Relaxed crystal structures

Ce3AsS3 (P213), relaxed in r2SCAN:
{"group": "P2_13", "cell": {"a": 8.765}, "sites": [["Ce", "12b", 0.0016, 0.251, 0.8735], ["As", "4a", 0.9248, 0.9248, 0.9248], ["S", "4a", 0.18, 0.18, 0.18], ["S", "4a", 0.4286, 0.4286, 0.4286], ["S", "4a", 0.675, 0.675, 0.675]]}
